Relaxed structures from a DFT study of these cases:
- tetrakis(tert-butoxo)hafnium adsorbed on a full inhibitor layer of trimethoxy(propyl)silane (bound by Si(nPr)(OMe)3 + H* → SiC5H13O2* + CH4O; 2.8 per nm²) on amorphous SiO2 with 4.1 OH per nm²
- the reaction O-H* + Hf(OtBu)4 → O-Hf(OtBu)3* + tBuOH (Hf(OtBu)4 = tetrakis(tert-butoxo)hafnium) at a full inhibitor layer of trimethoxy(propyl)silane (bound by Si(nPr)(OMe)3 + H* → SiC5H13O2* + CH4O; 2.8 per nm²) on amorphous SiO2 with 4.1 OH per nm²
- the reaction O-[C5H13O2Si]* + Hf(OtBu)4 → O-Hf(OtBu)3* + [C5H13O2Si]OtBu (Hf(OtBu)4 = tetrakis(tert-butoxo)hafnium) at a full inhibitor layer of trimethoxy(propyl)silane (bound by Si(nPr)(OMe)3 + H* → SiC5H13O2* + CH4O; 2.8 per nm²) on amorphous SiO2 with 4.1 OH per nm²
- tetrakis(tert-butoxo)hafnium adsorbed on a full inhibitor layer of trimethoxy(propyl)silane (bound by Si(nPr)(OMe)3 + H* → SiC5H13O2* + CH4O; 2.8 per nm²), less one molecule per cell, on amorphous SiO2 with 4.1 OH per nm²
- the reaction O-H* + Hf(OtBu)4 → O-Hf(OtBu)3* + tBuOH (Hf(OtBu)4 = tetrakis(tert-butoxo)hafnium) at a full inhibitor layer of trimethoxy(propyl)silane (bound by Si(nPr)(OMe)3 + H* → SiC5H13O2* + CH4O; 2.8 per nm²), less one molecule per cell, on amorphous SiO2 with 4.1 OH per nm²
- the reaction O-[C5H13O2Si]* + Hf(OtBu)4 → O-Hf(OtBu)3* + [C5H13O2Si]OtBu (Hf(OtBu)4 = tetrakis(tert-butoxo)hafnium) at a full inhibitor layer of trimethoxy(propyl)silane (bound by Si(nPr)(OMe)3 + H* → SiC5H13O2* + CH4O; 2.8 per nm²), less one molecule per cell, on amorphous SiO2 with 4.1 OH per nm²

They can include metastable forms and reference structures, such as a clean host or a free molecule. Learned potentials proposed many of the starting structures, and made any amorphous part.

A slab (C31H84HfO70Si32), relaxed in r2SCAN+rVV10 with the first 34 atoms held:
218
Lattice="12.0481 0 0 -0.1842 12.0409 0 0 0 32.5" pbc="T T F"
H 6.495 8.504 6
H 1.397 2.37 6.221
H 5.891 4.253 6.189
H 11.44 11.547 6.236
O 0.269 11.591 6.618
O 0.771 2.226 6.933
O 8.161 3.645 7.092
H 10.633 4.226 7.212
Si 6.606 3.958 7.436
Si 6.571 8.685 7.449
Si 0.771 0.764 7.654
O 7.192 10.182 7.744
H 2.94 4.14 7.884
Si 9.444 3.98 8.027
O 5.941 2.668 8.148
O 7.549 7.546 8.092
O 5.076 8.57 8.086
O 2.237 0.405 8.21
O 6.488 5.182 8.481
O 9.145 0.083 8.704
O 11.695 0.874 8.784
O 9.067 5.368 8.81
O 3.884 10.753 8.875
O 9.703 2.679 8.951
Si 7.654 6.183 8.968
Si 7.948 10.878 9.001
Si 3.326 0.06 9.347
Si 10.2 1.178 9.301
Si 4.285 9.267 9.312
O 8.806 9.659 9.647
O 2.968 8.441 9.835
O 6.863 11.426 10.101
O 5.329 9.28 10.562
O 2.308 11.819 10.685
Si 3.002 4.32 9.338
O 2.966 5.904 9.56
O 4.473 1.167 9.668
Si 5.364 2.522 9.67
O 4.373 3.751 9.985
O 1.776 3.604 10.123
O 7.317 6.45 10.525
Si 2.802 7.058 10.656
O 6.544 2.649 10.805
O 10.369 1.078 10.896
Si 9.226 9.461 11.2
O 1.381 6.826 11.427
O 10.727 9.975 11.397
O 11.731 3.285 11.574
Si 1.3 3.358 11.651
O 4.099 7.094 11.652
O 9.037 7.949 11.713
Si 7.152 11.477 11.716
O 9.095 3.154 11.844
Si 10.51 2.302 11.938
Si 4.978 8.442 11.932
O 8.014 0.862 11.962
Si 7.628 2.414 11.993
Si 7.68 7.094 11.959
Si 1.986 0.348 12.098
O 8.22 10.349 12.092
O 1.975 1.973 12.183
O 0.296 11.881 12.261
O 6.431 8.004 12.488
O 1.718 4.597 12.627
Si 11.493 10.585 12.678
H 4.259 4.318 12.778
O 5.984 11.357 12.837
Si 1.221 6.131 12.923
O 4.051 9.378 12.868
O 7.957 5.98 13.077
O 0.45 9.402 13.118
O 2.72 11.719 13.242
O 10.813 1.743 13.414
O 7.148 2.714 13.507
H 9.449 3.955 13.487
C 4.552 4.438 13.821
H 5.609 4.703 13.832
O 11.908 5.979 13.801
O 2.028 7.258 13.799
O 10.425 11.136 13.774
Si 3.37 10.404 13.921
H 4.431 2.291 13.973
H 3.99 5.281 14.222
Si 1.202 8.586 14.299
Si 10.344 0.567 14.43
O 9.476 4.288 14.395
H 5.479 7.232 14.358
H 2.149 3.364 14.504
Si 8.705 5.71 14.499
Si 5.969 11.346 14.486
C 4.291 3.16 14.622
O 8.8 0.898 14.727
O 9.748 6.907 14.813
Si 7.507 1.876 14.882
O 2.326 9.599 14.859
O 4.481 10.927 14.942
O 6.335 0.778 15.093
O 6.959 10.243 15.123
C 2.893 3.073 15.249
Si 11.315 6.68 15.218
O 0.06 8.108 15.314
H 5.043 3.049 15.407
H 11.921 4.049 15.377
C 5.213 7.465 15.384
H 4.486 8.277 15.402
H 2.658 2.036 15.499
H 9.417 9.124 15.539
O 7.651 5.524 15.714
O 11.174 0.636 15.794
H 4.769 6.583 15.833
H 0.444 2.445 15.882
H 7.581 3.8 16.058
H 7.242 6.352 16.057
O 6.4 7.807 16.112
O 7.548 2.829 16.164
C 0.038 3.385 16.219
O 2.836 5.659 16.356
Si 6.792 9.359 16.509
O 11.466 6.004 16.642
C 9.464 9.413 16.587
O 0.194 10.549 16.609
H 9.765 10.456 16.645
H 11.128 3.204 16.714
Si 2.559 4.095 16.752
H 5.374 4.533 16.761
H 2.681 11.58 16.758
Si 12.013 0.024 17.041
H 8.628 0.07 17.128
H 3.354 7.493 17.134
H 10.203 8.796 17.097
O 1.343 0.895 17.188
O 0.948 3.964 17.183
H 1.621 7.119 17.153
H 1.904 9.571 17.214
H 3.362 1.148 17.306
C 2.618 6.702 17.294
O 8.218 9.249 17.251
C 2.631 0.355 17.444
H 4.531 9.825 17.36
H 5.358 2.079 17.617
H 0.375 8.79 17.648
C 0.882 9.749 17.553
H 5.598 11.182 17.581
C 5.547 10.089 17.675
C 5.42 4.799 17.817
H 5.065 5.824 17.942
H 6.462 4.767 18.115
C 8.598 0.343 18.185
H 8.672 1.432 18.236
O 3.27 3.709 18.156
H 2.713 6.353 18.326
H 7.564 6.551 18.524
H 0.921 10.224 18.536
H 2.528 12.04 18.476
H 7.618 0.059 18.573
C 11.107 0.215 18.647
C 5.241 2.439 18.641
H 8.213 3.94 18.594
Hf 11.738 5.328 18.627
C 4.618 3.829 18.663
H 11.106 1.305 18.791
H 9.483 10.633 18.849
C 9.527 11.717 18.976
H 6.234 2.458 19.091
O 9.948 5.797 19.106
C 5.768 9.687 19.14
H 4.613 1.744 19.2
H 5.51 8.63 19.269
H 2.167 8.69 19.272
H 11.376 8.889 19.336
H 6.829 9.77 19.391
H 11.625 11.89 19.406
H 1.055 1.408 19.565
C 7.774 6.559 19.593
C 8.416 4.083 19.657
O 0.641 6.635 19.675
O 11.905 3.766 19.79
H 8.149 7.554 19.841
H 3.888 10.512 19.839
H 2.259 2.625 19.889
H 9.234 3.416 19.935
C 8.837 5.522 19.938
H 5.268 11.591 20.035
H 9.347 11.894 20.044
C 4.496 4.342 20.092
H 3.956 5.292 20.109
H 6.846 6.388 20.144
C 4.949 10.547 20.094
H 7.533 3.802 20.233
C 1.453 2.052 20.34
C 2.029 8.455 20.325
C 11.528 8.63 20.379
H 5.486 4.502 20.521
C 0.706 7.735 20.579
H 2.861 7.816 20.631
H 3.961 3.629 20.718
H 10.635 8.103 20.713
H 10.786 1.573 20.834
C 0.38 2.999 20.869
H 2.084 9.381 20.901
H 11.623 9.551 20.96
H 5.058 10.219 21.13
H 1.854 1.436 21.15
H 1.759 4.564 21.402
C 9.227 5.651 21.41
C 11.292 2.227 21.541
H 10.095 5.025 21.62
H 9.467 6.684 21.663
C 1.016 3.933 21.891
H 10.556 2.914 21.96
C 0.702 7.255 22.027
H 8.402 5.33 22.051
H 1.566 6.627 22.237
H 11.842 6.695 22.244
H 0.264 4.574 22.349
H 11.685 1.613 22.355
H 1.506 3.359 22.681
H 0.737 8.12 22.693

A slab (C22H62HfO67Si31), relaxed in r2SCAN+rVV10 with the first 34 atoms held:
183
Lattice="12.0481 0 0 -0.1842 12.0409 0 0 0 32.5" pbc="T T F"
H 6.495 8.504 6
H 1.397 2.37 6.221
H 5.891 4.253 6.189
H 11.44 11.547 6.236
O 0.269 11.591 6.618
O 0.771 2.226 6.933
O 8.161 3.645 7.092
H 10.633 4.226 7.212
Si 6.606 3.958 7.436
Si 6.571 8.685 7.449
Si 0.771 0.764 7.654
O 7.192 10.182 7.744
H 2.94 4.14 7.884
Si 9.444 3.98 8.027
O 5.941 2.668 8.148
O 7.549 7.546 8.092
O 5.076 8.57 8.086
O 2.237 0.405 8.21
O 6.488 5.182 8.481
O 9.145 0.083 8.704
O 11.695 0.874 8.784
O 9.067 5.368 8.81
O 3.884 10.753 8.875
O 9.703 2.679 8.951
Si 7.654 6.183 8.968
Si 7.948 10.878 9.001
Si 3.326 0.06 9.347
Si 10.2 1.178 9.301
Si 4.285 9.267 9.312
O 8.806 9.659 9.647
O 2.968 8.441 9.835
O 6.863 11.426 10.101
O 5.329 9.28 10.562
O 2.308 11.819 10.685
Si 3.011 4.305 9.329
O 3.029 5.897 9.483
O 4.476 1.159 9.663
Si 5.362 2.514 9.663
O 4.37 3.736 9.992
O 1.782 3.615 10.135
O 7.324 6.455 10.528
Si 2.85 7.03 10.59
O 6.545 2.642 10.78
O 10.344 1.082 10.898
Si 9.203 9.476 11.213
O 1.407 6.796 11.294
O 10.68 10.032 11.464
O 11.735 3.263 11.575
O 4.124 7.054 11.609
Si 1.306 3.334 11.659
O 9.026 7.964 11.729
Si 7.113 11.473 11.72
O 9.057 3.156 11.843
Si 10.479 2.317 11.93
Si 4.976 8.416 11.925
O 7.961 0.859 12.005
Si 7.589 2.418 11.998
Si 7.681 7.087 11.972
Si 1.985 0.316 12.113
O 8.179 10.346 12.102
O 1.979 1.948 12.196
O 0.291 11.869 12.304
O 6.413 7.971 12.517
O 1.725 4.584 12.631
Si 1.181 6.126 12.763
Si 11.434 10.624 12.763
O 5.92 11.313 12.808
O 4.002 9.303 12.864
O 7.998 5.977 13.079
O 0.313 9.388 13.235
O 2.707 11.65 13.248
O 10.738 1.782 13.416
O 11.733 6.11 13.381
O 7.05 2.758 13.484
H 9.318 3.849 13.535
O 1.954 7.194 13.735
Si 3.328 10.321 13.935
O 10.401 11.228 13.87
Si 1.137 8.503 14.314
O 9.352 4.183 14.441
Si 10.243 0.668 14.483
Si 8.631 5.63 14.537
Si 5.914 11.33 14.459
H 4.961 7.398 14.598
O 8.682 0.956 14.74
H 0.411 3.17 14.689
Si 7.36 1.906 14.868
O 2.267 9.516 14.865
O 4.464 10.811 14.946
O 6.186 0.796 15.003
H 1.71 1.973 15.017
Si 11.36 6.473 14.964
O 9.756 6.72 14.971
O 6.986 10.311 15.107
O 0.049 7.904 15.339
C 1.218 2.886 15.361
H 1.957 3.682 15.413
H 9.58 9.206 15.379
O 7.486 5.523 15.675
C 4.989 7.553 15.677
O 11.001 0.851 15.875
O 11.891 5.36 15.959
H 7.112 6.379 15.99
H 4.293 8.343 15.954
H 7.354 3.792 16.102
O 6.324 7.865 16.086
O 7.327 2.82 16.176
H 4.681 6.629 16.167
H 4.333 3.629 16.371
C 9.598 9.429 16.444
Si 6.882 9.376 16.466
O 1.253 0.04 16.58
H 9.836 10.486 16.581
O 0.67 2.683 16.692
H 3.299 0.07 16.875
H 3.328 2.259 16.868
H 10.366 8.822 16.918
Si 0.107 1.131 16.974
H 2.273 8.177 17.145
O 8.356 9.121 17.063
C 4.097 2.956 17.199
H 2.282 10.611 17.316
C 2.213 11.698 17.331
H 5.001 2.394 17.436
H 4.77 10.183 17.416
H 9.115 0.343 17.588
H 9.135 5.368 17.682
Hf 0.557 4.886 17.771
C 5.812 10.168 17.753
H 6.11 11.224 17.824
O 2.441 4.468 18.04
H 4.941 5.415 18.019
H 3.2 7.012 18.109
H 0.261 9.26 18.079
C 2.608 7.926 18.153
C 3.607 3.751 18.403
H 2.156 12.034 18.37
H 10.093 6.625 18.499
O 0.617 6.668 18.502
H 3.238 8.737 18.523
H 10.854 10.951 18.538
C 9.21 0.042 18.634
C 11.586 1.008 18.72
C 9.397 5.796 18.652
H 8.758 3.145 18.789
C 4.692 4.736 18.837
H 8.447 11.169 18.773
O 11.183 4.192 18.898
H 11.111 1.952 18.998
C 10.481 11.853 19.028
H 5.602 4.199 19.113
H 8.485 6.197 19.099
C 1.398 7.713 19.053
H 5.547 8.477 19.073
C 0.534 8.966 19.095
C 5.907 9.51 19.135
H 8.76 0.83 19.238
H 0.441 0.949 19.34
H 2.448 2.148 19.26
H 6.955 9.445 19.442
C 10.02 4.725 19.545
C 3.254 2.82 19.56
H 1.064 9.797 19.566
C 9.031 3.585 19.75
H 4.362 5.329 19.692
H 11.666 8.774 19.658
H 4.115 2.219 19.862
H 4.058 10.351 19.905
H 10.525 11.642 20.101
H 8.123 3.951 20.234
C 5.112 10.273 20.187
H 5.495 11.291 20.294
H 9.468 2.81 20.384
H 2.913 3.4 20.421
H 2.379 6.362 20.417
C 1.849 7.316 20.456
H 11.149 6.134 20.713
C 10.445 5.319 20.882
H 2.519 8.071 20.874
H 0.993 7.209 21.123
H 5.163 9.79 21.165
H 9.582 5.709 21.425
H 10.93 4.557 21.497

A molecule (C9H22O3Si), relaxed in r2SCAN+rVV10:
35
C9H22O3Si
Si -0.408 0.211 -0.37
C -1.371 -3.691 -1.744
C -1.252 -2.172 -1.744
C -0.575 -1.636 -0.476
H -1.861 -4.056 -2.649
H -0.388 -4.162 -1.681
H -1.955 -4.033 -0.886
H -0.693 -1.854 -2.63
H -2.242 -1.72 -1.838
H -1.143 -1.966 0.402
H 0.421 -2.083 -0.367
C 1.089 0.506 -2.587
O 0.891 0.774 -1.209
H 1.843 1.197 -2.964
H 0.168 0.645 -3.162
H 1.447 -0.517 -2.741
C -2.068 2.212 -0.983
O -1.794 0.819 -0.985
H -1.304 2.767 -1.537
H -3.034 2.368 -1.464
H -2.111 2.599 0.038
C 1.819 -0.258 1.87
C 0.882 0.936 2.011
C 1.591 2.233 1.641
C 0.319 1.011 3.423
O -0.258 0.775 1.145
H 2.659 -0.165 2.561
H 1.29 -1.185 2.098
H 2.219 -0.316 0.856
H 0.896 3.071 1.717
H 1.965 2.181 0.618
H 2.429 2.416 2.316
H -0.384 1.842 3.502
H 1.121 1.162 4.148
H -0.208 0.089 3.67
